Relaxed crystal structures

NaIrS2 (R-3m), relaxed in r2SCAN:
{"group": "R-3m", "cell": {"a": 3.645, "c": 18.514}, "sites": [["Na", "3a", 0, 0, 0], ["Ir", "3b", 0, 0, 0.5], ["S", "6c", 0, 0, 0.2294]]}

NaScO2 (R-3m), relaxed in revTPSS:
{"group": "R-3m", "cell": {"a": 3.166, "c": 16.32}, "sites": [["Na", "3a", 0, 0, 0], ["Sc", "3b", 0, 0, 0.5], ["O", "6c", 0, 0, 0.2345]]}
